Relaxed structures from a DFT study of F on O's site in amorphous InGaZnO4 of low density (5.53 g/cm³)

They can include metastable forms and reference structures, such as a clean host or a free molecule. Learned potentials proposed many of the starting structures, and made any amorphous part.

A periodic cell (1 F, 24 Ga, 24 In, 95 O and 24 Zn atoms, charge +1), relaxed in r2SCAN:
168
Lattice="13.1141 0 0 0 13.1141 0 0 0 13.1141" pbc="T T T"
Ga 7.227 3.399 0.031
O 5.455 2.998 0.318
O 11.796 9.749 0.369
O 11.966 0.428 0.526
O 11.446 6.102 0.46
In 9.39 6.201 0.461
O 7.831 1.669 0.603
Zn 0.628 10.109 0.633
O 2.138 2.281 0.723
O 3.543 5.336 0.665
Zn 1.933 4.18 0.875
O 6.038 12.164 0.9
O 3.826 8.328 1.032
O 6.587 9.252 0.998
Ga 4.807 9.962 1.042
O 8.14 4.61 1.086
In 7.755 11.04 1.112
O 2.26 12.292 1.297
O 6.129 6.518 1.686
Ga 4.303 6.697 1.663
Ga 2.584 0.907 1.84
O 9.759 0.477 1.953
O 4.427 1.055 2.089
Zn 4.665 3.081 2.088
O 9.341 7.561 2.113
In 10.791 9.141 2.114
O 9.462 10.668 2.172
Ga 11.576 0.679 2.313
Zn 12.306 5.835 2.252
Ga 8.329 1.535 2.404
O 1.236 9.805 2.43
O 0.833 4.652 2.453
O 12.384 7.749 2.521
O 4.274 10.761 2.646
Ga 2.458 11.135 2.742
O 11.742 2.458 2.841
Ga 7.565 4.54 2.927
In 7.321 7.798 2.919
In 5.437 12.585 3.001
O 8.838 3.108 3.242
O 1.585 1.261 3.3
Zn 0.479 2.782 3.316
O 6.016 3.727 3.325
O 3.376 6.535 3.269
O 6.994 11.196 3.269
O 7.088 0.812 3.526
O 3.307 3.653 3.502
Ga 2.245 5.124 3.595
Ga 0.16 8.925 3.629
O 12.302 12.808 3.631
O 11.164 5.173 3.743
Ga 10.551 3.436 3.825
Zn 9.857 6.62 3.835
O 8.015 5.992 3.898
O 5.524 8.268 3.891
O 11.69 9.888 3.972
Zn 8.79 10.943 3.998
O 2.054 11.638 4.436
O 8.085 9.097 4.493
Ga 4.459 7.062 4.671
In 6.05 10.061 4.742
Ga 11.537 11.553 4.73
In 0.909 0.192 4.985
In 4.757 3.615 5.052
Ga 6.743 1.139 5.277
O 1.639 5.503 5.28
O 0.474 8.251 5.29
O 4.977 11.834 5.279
O 9.83 11.915 5.256
O 4.919 1.56 5.371
O 0.288 2.193 5.389
O 5.116 5.628 5.629
O 10.365 7.273 5.597
O 10.449 3.33 5.683
O 3.41 8.042 5.795
Ga 1.784 7.217 6.033
Zn 3.107 11.611 5.982
O 7.144 2.746 6.129
Zn 8.818 8.413 6.123
O 12.727 11.925 6.101
Zn 1.325 3.724 6.165
In 11.014 5.342 6.356
Zn 11.966 8.185 6.394
O 7.324 12.979 6.501
Zn 3.567 1.311 6.767
O 3.106 3.266 6.755
O 5.999 9.724 6.814
O 2.115 0.109 6.902
In 11.993 2.166 6.928
O 12.699 4.176 7.041
In 8.875 2.949 7.202
In 9.189 12.362 7.25
Zn 4.318 8.861 7.293
O 7.67 7.316 7.418
O 8.909 10.018 7.386
In 5.675 11.929 7.405
In 5.929 5.988 7.479
O 10.142 1.345 7.559
O 3.577 10.634 7.597
Zn 6.08 2.152 7.737
O 9.418 4.884 7.702
Ga 12.556 11.171 7.75
O 11.897 6.678 7.758
O 1.587 7.082 7.814
O 11.927 9.435 7.814
Zn 0.336 5.607 8.146
O 4.95 0.678 8.17
O 5.386 4.008 8.192
O 10.934 11.828 8.417
O 4.666 7.348 8.549
In 7.245 9.419 8.483
O 12.643 1.146 8.634
Ga 8.672 6.246 8.627
Zn 10.303 9.925 8.789
In 3.373 3.767 8.85
O 7.55 2.662 8.951
O 0.795 11.341 8.991
Ga 2.625 10.801 9.133
In 1.432 0.426 9.155
Zn 2.757 7.447 9.224
O 6.459 11.215 9.198
O 1.532 4.608 9.251
O 7.031 5.703 9.413
O 8.704 13.076 9.366
Zn 11.72 7.556 9.465
In 10.828 0.491 9.615
O 2.934 1.934 9.71
O 9.722 7.232 9.719
Ga 6.414 4.027 9.957
O 2.445 9.237 10.097
O 3.048 12.285 10.059
Zn 4.602 0.41 10.15
Zn 5.751 7.099 10.229
O 6.996 8.505 10.28
Ga 8.003 1.561 10.417
O 9.21 9.924 10.408
O 4.627 4.356 10.641
Zn 7.708 11.856 10.565
O 11.984 9.083 10.742
O 12.722 6.353 10.81
Zn 0.627 9.891 10.829
Ga 1.138 5.404 10.858
O 2.614 6.589 11.008
Ga 8.671 8.14 10.967
O 6.537 0.541 11.076
O 0.775 0.916 11.203
O 9.733 1.595 11.177
O 7.428 3.335 11.343
O 11.385 12.383 11.335
In 2.385 2.101 11.774
Ga 3.844 5.403 11.941
O 4.934 7.027 11.94
In 10.628 10.491 11.855
O 1.949 4.214 12.004
O 3.866 0.601 12.098
In 3.129 8.47 12.133
O 8.02 6.861 12.195
O 0.919 11.342 12.211
Ga 12.965 12.867 12.232
Zn 2.908 11.975 12.319
In 12.323 7.676 12.458
F 9.998 8.332 12.453
O 3.974 10.374 12.549
O 8.818 11.725 12.467
O 1.083 8.579 12.571
In 9.857 0.452 12.903
In 5.69 0.874 13.088
Zn 6.448 7.501 13.103

A periodic cell (1 F, 24 Ga, 24 In, 95 O and 24 Zn atoms, charge +1), relaxed in HSE06:
168
Lattice="13.1141 0 0 0 13.1141 0 0 0 13.1141" pbc="T T T"
Ga 7.279 3.373 0.048
O 11.768 9.665 0.325
O 5.531 2.922 0.378
O 11.383 6.172 0.405
O 11.924 0.431 0.494
In 9.344 6.183 0.508
O 7.948 1.677 0.595
O 3.586 5.313 0.643
Zn 0.596 10.095 0.635
O 2.178 2.262 0.712
Zn 1.979 4.158 0.863
O 6.547 9.282 0.924
O 6.143 12.239 0.906
O 3.794 8.29 1.019
Ga 4.773 9.904 1.037
In 7.772 10.991 1.047
O 8.139 4.591 1.135
O 2.237 12.298 1.285
Ga 4.327 6.677 1.643
O 6.153 6.562 1.678
Ga 2.575 0.897 1.853
O 9.767 0.427 1.978
O 4.401 1.01 2.147
Zn 4.715 2.991 2.147
In 10.76 9.11 2.075
O 9.444 10.635 2.146
Zn 12.309 5.838 2.188
O 9.328 7.529 2.153
Ga 11.575 0.661 2.298
Ga 8.353 1.49 2.417
O 0.855 4.658 2.421
O 1.22 9.819 2.434
O 12.387 7.749 2.471
O 4.261 10.773 2.595
Ga 2.45 11.143 2.727
O 11.724 2.425 2.862
Ga 7.585 4.486 2.984
In 7.332 7.745 2.982
In 5.474 12.549 2.954
O 1.555 1.276 3.288
Zn 0.456 2.794 3.289
O 8.838 3.057 3.278
O 3.42 6.504 3.256
O 6.984 11.151 3.269
O 6.009 3.734 3.377
O 7.076 0.807 3.521
O 3.305 3.644 3.522
Ga 2.257 5.121 3.574
O 11.123 5.15 3.564
Ga 0.133 8.914 3.603
O 12.324 12.781 3.591
Ga 10.55 3.441 3.829
O 8.019 5.952 3.937
Zn 9.869 6.577 3.871
O 5.542 8.27 3.916
O 11.669 9.875 3.928
Zn 8.796 10.918 3.967
O 2.088 11.684 4.412
O 8.099 9.066 4.508
Ga 4.466 7.059 4.668
Ga 11.545 11.541 4.688
In 6.084 10.053 4.773
In 0.907 0.2 4.966
In 4.723 3.639 5.077
O 9.843 11.906 5.222
Ga 6.761 1.158 5.271
O 1.65 5.503 5.255
O 0.459 8.225 5.257
O 4.994 11.81 5.309
O 4.957 1.613 5.445
O 0.276 2.194 5.401
O 10.384 7.218 5.639
O 10.453 3.427 5.695
O 5.117 5.64 5.653
O 3.408 8.04 5.773
Ga 1.787 7.218 6.001
Zn 3.11 11.617 5.98
O 7.207 2.736 6.14
Zn 1.326 3.73 6.15
Zn 8.816 8.377 6.145
O 12.741 11.915 6.053
Zn 11.994 8.168 6.424
In 10.985 5.35 6.495
O 7.341 12.978 6.478
Zn 3.562 1.315 6.789
O 3.098 3.273 6.77
O 6.011 9.707 6.835
O 2.108 0.116 6.888
In 12.012 2.192 6.945
O 12.708 4.19 7.066
In 8.892 2.969 7.233
In 9.21 12.392 7.199
Zn 4.315 8.866 7.277
O 8.903 10.014 7.354
In 5.697 11.944 7.387
O 10.166 1.379 7.522
In 5.924 5.995 7.5
O 7.681 7.283 7.459
O 3.548 10.617 7.595
Zn 6.087 2.171 7.718
Ga 12.563 11.195 7.708
O 9.429 4.871 7.836
O 11.908 6.691 7.822
O 1.594 7.095 7.78
O 11.939 9.469 7.786
Zn 0.371 5.622 8.149
O 4.966 0.679 8.17
O 5.38 4.021 8.2
O 10.938 11.866 8.348
O 4.653 7.351 8.546
In 7.273 9.459 8.495
O 12.642 1.161 8.645
Ga 8.644 6.246 8.721
Zn 10.318 9.955 8.731
In 3.384 3.748 8.858
O 7.54 2.685 8.962
O 0.777 11.356 8.972
Ga 2.595 10.794 9.121
In 1.417 0.421 9.163
O 1.58 4.639 9.249
Zn 2.74 7.446 9.219
O 6.466 11.244 9.175
O 8.722 0.002 9.321
O 6.994 5.71 9.449
In 10.831 0.484 9.601
Zn 11.671 7.478 9.55
O 2.912 1.927 9.705
O 9.693 7.234 9.812
Ga 6.412 4.025 9.977
O 3.022 12.274 10.049
Zn 4.587 0.386 10.127
O 2.405 9.235 10.091
Zn 5.744 7.144 10.217
O 6.993 8.545 10.284
O 9.222 9.967 10.322
Ga 8.026 1.582 10.405
Zn 7.733 11.896 10.526
O 4.63 4.318 10.661
O 11.933 9.029 10.789
Zn 0.589 9.882 10.841
Ga 1.164 5.38 10.869
O 12.75 6.32 10.851
O 2.627 6.584 11.016
Ga 8.648 8.224 11.013
O 6.568 0.556 11.059
O 0.787 0.903 11.212
O 9.753 1.59 11.159
O 11.408 12.353 11.276
O 7.441 3.341 11.358
In 2.393 2.077 11.772
In 10.59 10.516 11.84
Ga 3.873 5.414 11.928
O 4.948 7.035 11.935
O 1.958 4.184 11.998
O 3.888 0.587 12.076
In 3.124 8.466 12.119
O 8.068 6.84 12.184
O 0.883 11.334 12.218
Ga 12.939 12.864 12.213
Zn 2.889 11.967 12.329
O 8.826 11.777 12.439
In 12.37 7.673 12.471
O 1.096 8.579 12.569
O 3.95 10.358 12.552
F 9.426 8.87 12.69
In 9.815 0.494 12.918
In 5.721 0.861 13.034
Zn 6.488 7.518 13.085

A periodic cell (1 F, 24 Ga, 24 In, 95 O and 24 Zn atoms, charge -1), relaxed in r2SCAN:
168
Lattice="13.1141 0 0 0 13.1141 0 0 0 13.1141" pbc="T T T"
O 5.551 2.65 0.331
In 9.22 6.307 0.307
O 11.318 6.196 0.417
O 11.737 9.617 0.38
O 11.999 0.428 0.532
O 8.012 1.682 0.487
O 3.51 5.335 0.598
Zn 0.581 10.021 0.673
O 2.714 2.458 0.847
Zn 1.849 4.239 0.82
O 6.147 12.3 0.995
O 8.061 4.514 1.103
O 3.74 8.267 1.147
Ga 4.841 9.799 1.116
O 6.638 9.302 1.204
In 7.811 11.072 1.229
O 2.396 12.323 1.222
O 6.109 6.428 1.63
Ga 4.293 6.625 1.673
Ga 2.481 0.925 1.872
Zn 4.596 2.799 1.936
O 9.871 0.619 2.044
O 9.333 7.52 2.141
Zn 12.173 5.88 2.185
In 10.759 9.072 2.162
Ga 11.747 0.783 2.348
Ga 8.365 1.619 2.331
O 9.475 10.636 2.33
O 0.752 4.782 2.35
O 12.462 7.767 2.524
O 1.212 9.909 2.481
O 4.106 1.06 2.726
O 4.33 10.721 2.687
Ga 2.528 11.176 2.686
In 7.27 7.836 2.775
O 0.987 1.148 2.862
O 11.738 2.568 2.895
Ga 7.316 4.561 2.853
In 5.442 12.661 3.02
O 5.626 3.861 3.209
O 8.695 3.173 3.309
O 3.46 6.273 3.3
O 7.02 1.005 3.433
Zn 0.506 2.913 3.393
O 6.984 11.305 3.401
Ga 1.987 5.269 3.641
O 11.09 5.214 3.693
Ga 0.16 8.958 3.659
O 12.184 12.788 3.714
Ga 10.45 3.487 3.793
Zn 9.678 6.521 3.836
O 5.429 8.163 3.783
O 7.819 5.991 3.855
O 11.641 9.813 4.023
O 2.542 3.566 4.072
Zn 8.731 10.84 4.128
O 2.198 11.85 4.335
O 7.952 9.032 4.467
In 5.857 10.011 4.59
Ga 4.473 6.959 4.696
Ga 11.517 11.478 4.759
In 0.847 0.176 4.884
In 4.476 3.598 4.986
Ga 6.788 1.39 5.197
O 1.349 5.722 5.289
O 4.918 11.826 5.312
O 9.83 11.831 5.315
O 0.342 2.135 5.391
O 0.476 8.474 5.386
O 4.958 1.652 5.495
O 10.337 7.236 5.56
O 10.48 3.403 5.661
O 5.02 5.537 5.729
O 3.382 8.002 5.712
Zn 1.407 3.768 6.014
Zn 8.741 8.28 6.034
Zn 3.042 11.63 6.029
O 12.85 11.744 6.037
O 7.171 2.955 6.099
Ga 1.72 7.344 6.098
In 11.07 5.357 6.348
Zn 11.883 8.231 6.345
O 7.406 0.051 6.357
O 5.866 9.607 6.646
Zn 3.566 1.291 6.844
O 3.104 3.274 6.826
O 2.104 0.095 6.909
In 12.127 2.198 6.982
O 12.783 4.187 7.004
In 8.952 3.011 7.147
In 5.809 12.039 7.206
In 9.275 12.595 7.153
Zn 4.226 8.782 7.265
O 8.892 9.828 7.293
O 7.618 7.198 7.419
O 10.279 1.403 7.497
O 3.296 10.429 7.518
In 5.907 5.851 7.561
O 11.953 6.706 7.709
Ga 12.643 11.109 7.725
Zn 6.144 2.246 7.756
O 9.512 4.929 7.775
O 1.639 7.119 7.878
O 11.941 9.389 7.878
O 5.038 0.684 8.148
Zn 0.374 5.624 8.162
In 7.137 9.299 8.235
O 11.028 11.877 8.255
O 5.38 3.983 8.488
O 4.683 7.325 8.573
Zn 10.259 10.069 8.621
O 12.733 1.172 8.72
Ga 8.657 6.222 8.701
O 7.761 2.511 8.771
In 3.288 3.691 8.886
O 6.455 11.139 8.928
Ga 2.593 10.681 9.146
O 0.775 11.294 9.069
O 8.827 13.006 9.203
In 1.46 0.352 9.279
O 1.508 4.607 9.287
Zn 2.768 7.352 9.349
Zn 11.789 7.654 9.391
O 7.019 5.703 9.521
In 10.934 0.435 9.607
O 2.951 1.805 9.655
O 9.721 7.304 9.74
Zn 4.596 0.324 10.044
O 3.097 12.14 10.072
Zn 5.796 7.241 10.222
O 7.08 8.615 10.21
O 2.405 9.161 10.18
Zn 7.768 11.732 10.248
Ga 8.097 1.472 10.252
Ga 6.191 4.135 10.328
O 9.27 10.248 10.304
O 12.822 6.419 10.727
O 4.202 3.968 10.839
Ga 8.783 8.503 10.761
O 11.897 9.073 10.815
O 6.742 0.242 10.885
Ga 1.162 5.325 10.946
Zn 0.581 9.886 10.892
O 9.802 1.494 11.094
O 2.7 6.445 11.109
O 7.284 2.944 11.22
O 11.596 12.34 11.248
O 1.072 0.846 11.393
In 2.676 2.213 11.796
O 4.973 7.277 11.926
In 10.656 10.604 11.944
O 4.066 0.563 11.995
Ga 4.198 5.449 11.998
O 1.4 3.957 12.102
O 6.14 5.028 12.086
In 3.123 8.443 12.199
O 0.935 11.271 12.292
Zn 3.001 11.972 12.322
Ga 13.065 12.865 12.287
In 12.329 7.624 12.42
F 9.375 8.753 12.501
O 1.075 8.518 12.615
O 4.012 10.33 12.653
O 9.013 11.77 12.693
In 6.03 0.738 12.796
Zn 6.702 6.74 12.898
In 9.868 0.578 12.982
Ga 7.104 3.51 13

A periodic cell (1 F, 24 Ga, 24 In, 95 O and 24 Zn atoms, charge -1), relaxed in HSE06:
168
Lattice="13.1141 0 0 0 13.1141 0 0 0 13.1141" pbc="T T T"
In 9.232 6.305 0.3
O 8.059 1.686 0.434
O 5.597 2.58 0.35
O 11.322 6.21 0.365
O 11.706 9.613 0.367
O 11.981 0.446 0.537
O 3.52 5.329 0.612
Zn 0.556 10.007 0.712
Zn 1.898 4.203 0.842
O 2.749 2.418 0.86
O 6.246 12.317 0.978
O 8.059 4.485 1.103
O 3.736 8.242 1.159
O 6.64 9.309 1.216
Ga 4.837 9.762 1.156
In 7.848 11.032 1.209
O 2.404 12.331 1.265
O 6.112 6.413 1.647
Ga 4.301 6.609 1.696
Ga 2.528 0.921 1.928
O 9.833 0.575 2.026
Zn 4.689 2.731 1.975
Zn 12.21 5.881 2.112
O 9.333 7.535 2.125
In 10.756 9.067 2.149
Ga 8.366 1.629 2.279
Ga 11.669 0.745 2.358
O 0.773 4.743 2.355
O 9.463 10.613 2.353
O 12.47 7.777 2.49
O 1.21 9.928 2.518
O 4.337 10.749 2.683
Ga 2.535 11.183 2.73
O 4.161 1.016 2.768
Ga 7.329 4.564 2.848
In 7.271 7.827 2.772
O 11.712 2.501 2.947
O 1.079 1.163 2.956
In 5.509 12.627 2.954
O 5.665 3.828 3.249
O 8.691 3.144 3.305
O 3.474 6.24 3.312
O 7.016 1.029 3.382
Zn 0.468 2.896 3.396
O 11.054 5.19 3.49
O 6.964 11.279 3.479
Ga 1.991 5.258 3.646
O 5.397 8.19 3.705
Ga 0.145 8.945 3.656
O 12.221 12.765 3.686
Ga 10.44 3.507 3.78
O 7.836 5.994 3.837
Zn 9.706 6.496 3.801
O 11.635 9.815 4
O 2.568 3.58 4.121
Zn 8.736 10.793 4.15
O 2.259 11.869 4.382
O 7.958 8.985 4.464
Ga 4.465 7.021 4.69
In 5.889 9.951 4.673
Ga 11.54 11.474 4.745
In 0.874 0.173 4.899
In 4.473 3.678 5.008
Ga 6.843 1.592 5.096
O 1.278 5.701 5.261
O 9.853 11.808 5.323
O 0.347 2.123 5.44
O 0.411 8.441 5.378
O 4.981 11.695 5.518
O 5.032 1.76 5.575
O 10.458 3.525 5.644
O 10.353 7.152 5.561
O 3.268 8.001 5.622
O 4.996 5.599 5.736
O 7.226 3.12 6.047
Zn 1.409 3.782 6.013
Zn 8.688 8.116 6.01
O 12.857 11.756 6.033
Ga 1.655 7.312 6.076
Zn 3.064 11.592 6.101
O 7.513 0.277 6.275
Zn 11.841 8.234 6.357
In 11.062 5.363 6.478
O 5.81 8.976 6.511
O 2.144 0.099 6.937
Zn 3.547 1.354 6.852
O 3.095 3.308 6.867
In 12.199 2.221 7.056
In 8.97 3.068 7.143
O 12.791 4.199 7.062
In 9.357 12.76 7.067
O 8.844 9.679 7.234
In 5.938 12.379 7.186
Zn 4.077 8.676 7.258
O 7.663 7.049 7.426
O 10.33 1.495 7.465
O 3.152 10.296 7.517
In 5.88 5.918 7.565
Zn 6.14 2.417 7.676
Ga 12.636 11.118 7.722
O 11.97 6.739 7.752
O 9.596 4.883 7.946
O 1.667 7.095 7.859
O 11.893 9.428 7.856
In 7.041 9.271 8.088
O 5.049 0.844 8.187
Zn 0.383 5.642 8.22
O 11.02 11.924 8.207
O 5.364 4.066 8.488
Zn 10.182 10.129 8.498
O 4.619 7.281 8.63
O 7.76 2.526 8.722
O 6.485 11.167 8.699
O 12.736 1.16 8.768
Ga 8.646 6.171 8.78
In 3.29 3.703 8.92
O 0.75 11.305 9.078
O 8.826 13.053 9.102
Ga 2.558 10.659 9.152
In 1.461 0.338 9.304
O 1.527 4.623 9.332
Zn 2.719 7.337 9.396
Zn 11.735 7.664 9.424
In 10.934 0.416 9.617
O 7.006 5.731 9.601
O 2.918 1.826 9.701
O 9.688 7.317 9.775
Zn 4.54 0.367 10.036
O 3.096 12.139 10.018
O 7.039 8.698 10.091
Zn 7.756 11.74 10.086
Ga 8.088 1.493 10.203
Zn 5.787 7.293 10.231
O 2.382 9.163 10.222
O 9.271 10.313 10.239
Ga 6.169 4.172 10.348
O 12.836 6.412 10.741
Ga 8.733 8.588 10.664
O 6.778 0.214 10.84
O 4.217 4.004 10.833
O 11.899 9.077 10.828
Zn 0.584 9.89 10.94
Ga 1.159 5.305 10.993
O 9.786 1.465 11.062
O 7.25 2.933 11.19
O 2.677 6.448 11.169
O 11.589 12.337 11.256
O 1.071 0.816 11.416
In 2.647 2.172 11.833
O 4.976 7.269 11.938
In 10.647 10.59 11.915
O 4.079 0.537 11.994
Ga 4.197 5.458 12.017
O 1.404 3.926 12.131
O 6.126 4.998 12.132
In 3.115 8.433 12.231
O 0.923 11.275 12.339
Ga 13.049 12.857 12.31
In 12.335 7.633 12.407
F 9.273 8.801 12.42
Zn 3.01 11.958 12.396
O 1.068 8.521 12.646
In 6.068 0.71 12.74
O 4.011 10.309 12.69
O 9.066 11.748 12.725
Zn 6.708 6.701 12.917
In 9.868 0.561 12.954
Ga 7.112 3.492 12.985

A periodic cell (24 Ga, 24 In, 96 O and 24 Zn atoms), relaxed in r2SCAN:
168
Lattice="13.1141 0 0 0 13.1141 0 0 0 13.1141" pbc="T T T"
Ga 7.414 3.424 0.014
Zn 6.501 7.438 0.039
O 5.566 3.148 0.083
O 11.493 9.512 0.178
O 11.917 0.471 0.481
O 11.407 5.878 0.512
Zn 0.304 10.061 0.49
O 1.941 2.397 0.645
O 7.792 1.703 0.653
In 9.423 6.181 0.656
O 3.945 8.087 0.716
Zn 1.908 4.343 0.754
O 6.45 9.307 0.756
O 6.053 12.281 0.861
O 3.863 4.896 1.011
Ga 4.688 9.849 0.963
In 7.656 10.993 1.032
O 8.155 4.636 1.179
O 2.194 12.468 1.18
Ga 4.353 6.553 1.626
Ga 2.556 1.07 1.748
O 6.195 6.568 1.818
O 9.74 0.48 1.942
O 4.427 1.219 1.95
In 10.724 9.117 2.077
O 9.391 10.651 2.082
Zn 4.604 3.282 2.153
O 1.123 9.885 2.227
Ga 11.564 0.73 2.269
Zn 12.393 5.802 2.308
O 9.341 7.53 2.285
Ga 8.303 1.503 2.449
O 12.406 7.754 2.357
O 4.137 10.795 2.464
O 0.875 4.655 2.55
Ga 2.33 11.242 2.569
O 11.754 2.478 2.833
In 5.369 12.591 2.884
Ga 7.577 4.482 3.043
O 3.316 6.643 3.194
In 7.335 7.708 3.159
O 6.936 11.162 3.177
O 1.629 1.337 3.276
Zn 0.501 2.852 3.326
O 8.865 3.063 3.291
O 6.027 3.684 3.394
O 7.039 0.752 3.517
Ga 0.149 8.946 3.493
O 12.319 12.806 3.519
Ga 2.293 5.156 3.641
O 3.348 3.702 3.725
O 11.194 5.168 3.73
O 5.496 8.43 3.844
O 11.691 9.926 3.843
Ga 10.585 3.439 3.851
Zn 8.755 10.988 3.897
O 8.062 5.905 4.047
Zn 9.898 6.574 3.955
O 1.981 11.644 4.314
Ga 4.39 7.224 4.584
O 8.105 9.138 4.571
Ga 11.527 11.584 4.641
In 6.106 10.15 4.79
In 0.906 0.258 4.915
O 0.459 8.227 5.129
O 4.938 11.882 5.178
O 9.81 11.883 5.197
Ga 6.7 1.032 5.286
In 4.794 3.72 5.263
O 1.655 5.547 5.317
O 0.262 2.267 5.369
O 4.944 1.617 5.457
O 5.188 5.842 5.471
O 10.528 3.379 5.714
O 10.398 7.263 5.668
O 3.344 8.162 5.744
Zn 3.085 11.622 5.849
Ga 1.753 7.266 6.001
O 12.639 12.129 6.022
O 7.279 2.592 6.093
Zn 1.278 3.813 6.232
Zn 8.934 8.515 6.199
Zn 12.071 8.134 6.39
O 7.279 12.794 6.445
In 11.094 5.354 6.492
Zn 3.528 1.309 6.749
O 2.099 0.08 6.809
O 2.971 3.197 6.812
O 5.98 9.772 6.843
In 12.016 2.186 6.936
In 8.926 2.95 7.184
In 9.164 12.294 7.225
O 12.742 4.207 7.266
Zn 4.277 8.905 7.267
In 5.948 6.079 7.383
O 7.728 7.388 7.423
O 10.148 1.327 7.548
O 11.85 9.612 7.467
O 8.88 10.028 7.519
O 3.561 10.712 7.546
In 5.61 11.916 7.465
O 5.312 4.062 7.562
Ga 12.519 11.283 7.624
Zn 6.071 2.223 7.682
O 9.459 4.867 7.747
O 1.434 7.26 7.758
O 11.87 6.743 7.857
O 4.975 0.707 8.174
O 10.908 11.852 8.403
Zn 0.342 5.705 8.48
O 4.66 7.374 8.465
O 12.625 1.167 8.632
Ga 8.675 6.255 8.6
In 7.166 9.366 8.557
In 3.512 3.752 8.814
Zn 10.409 9.908 8.806
O 7.559 2.658 8.942
O 0.741 11.436 8.879
In 1.405 0.453 9.099
Zn 2.695 7.492 9.098
Ga 2.549 10.855 9.061
O 1.913 4.953 9.343
O 7.034 5.642 9.255
O 6.361 11.158 9.274
O 8.655 13.043 9.341
In 10.817 0.485 9.582
O 2.869 1.919 9.623
Zn 11.652 7.505 9.618
O 9.651 7.126 9.862
Ga 6.767 4.02 10.028
O 2.26 9.311 9.989
Zn 4.524 0.496 10.109
O 2.996 12.295 10.055
Zn 5.39 6.886 10.336
O 6.776 8.264 10.282
O 11.713 9.346 10.345
Ga 8.049 1.499 10.367
O 4.996 3.91 10.394
O 8.996 9.868 10.421
O 13.067 6.446 10.546
Zn 7.628 11.855 10.57
Zn 0.419 9.915 10.677
O 3.213 6.873 10.879
Ga 8.489 8.135 10.91
O 6.542 0.628 11.071
O 9.757 1.554 11.148
Ga 1.783 5.579 11.103
O 0.728 0.924 11.165
O 11.308 12.377 11.328
O 7.846 3.452 11.383
In 2.352 2.081 11.72
O 2.824 4.103 11.786
In 10.494 10.492 11.761
In 2.894 8.57 12.036
O 3.858 0.639 12.059
O 5.68 6.038 12.05
O 0.774 11.336 12.164
Ga 12.9 12.893 12.194
Ga 4.599 4.525 12.262
O 0.852 8.675 12.344
Zn 2.798 12.027 12.277
O 8.736 11.75 12.415
In 12.716 7.058 12.563
O 8.435 7.528 12.61
O 3.766 10.38 12.56
In 9.831 0.425 12.889
O 1.217 5.823 12.875
In 5.677 0.953 13.046
